Relaxed point defects in Mg2Ti3Se8 (P213)

Each is one defect in a periodic cell, named by the atoms that it adds and removes. Nearby atoms may have rearranged, and its site needn't be the most stable one. Unless it was free, the lattice is the bulk crystal's, which may come from another functional.

One interstitial Cu atom (CuMg8Se32Ti12, net moment 0.6 μB), relaxed in r2SCAN+rVV10 with the lattice free:
53
Lattice="10.672 0.003 0.003 0.003 10.672 0.003 0.003 0.003 10.672" pbc="T T T"
Ti 6.632 1.234 1.235
Se 1.413 4.082 1.171
Ti 1.275 6.625 1.201
Ti 4.145 9.357 1.202
Mg 9.345 4.048 1.293
Se 9.489 6.79 1.256
Se 1.565 9.223 1.324
Se 6.686 9.359 1.317
Se 4.09 1.203 1.373
Se 3.926 6.764 1.417
Se 9.23 1.357 1.525
Se 6.673 3.803 1.467
Cu 2.664 2.656 2.624
Se 1.507 6.665 3.77
Se 4.02 9.157 3.846
Se 6.772 1.45 3.886
Se 6.634 6.562 3.887
Se 1.21 1.406 4.05
Se 9.164 3.878 3.98
Se 4.044 4.037 4.005
Mg 1.333 9.338 4.015
Ti 9.364 1.234 4.105
Ti 6.617 4.102 4.106
Ti 4.146 6.609 4.069
Se 9.259 9.417 4.119
Mg 10.668 5.386 5.304
Mg 5.343 10.66 5.353
Se 3.927 6.627 6.529
Ti 1.241 1.268 6.593
Se 9.366 1.35 6.646
Se 3.81 1.499 6.633
Se 6.569 3.919 6.594
Ti 4.109 4.138 6.577
Mg 6.674 6.666 6.634
Ti 9.468 9.474 6.586
Se 1.457 3.919 6.732
Se 9.362 6.905 6.796
Se 1.296 9.481 6.757
Se 6.836 9.355 6.872
Se 3.886 4.012 9.124
Se 1.364 1.558 9.191
Se 9.424 4.152 9.22
Se 9.263 9.255 9.223
Mg 4.055 1.325 9.305
Ti 1.241 4.138 9.325
Se 1.357 6.679 9.326
Se 6.912 6.829 9.323
Se 6.797 1.289 9.449
Ti 9.481 6.618 9.428
Se 4.159 9.252 9.384
Ti 6.626 9.461 9.441
Mg 5.393 5.336 10.628
Mg 0.032 0.025 10.662
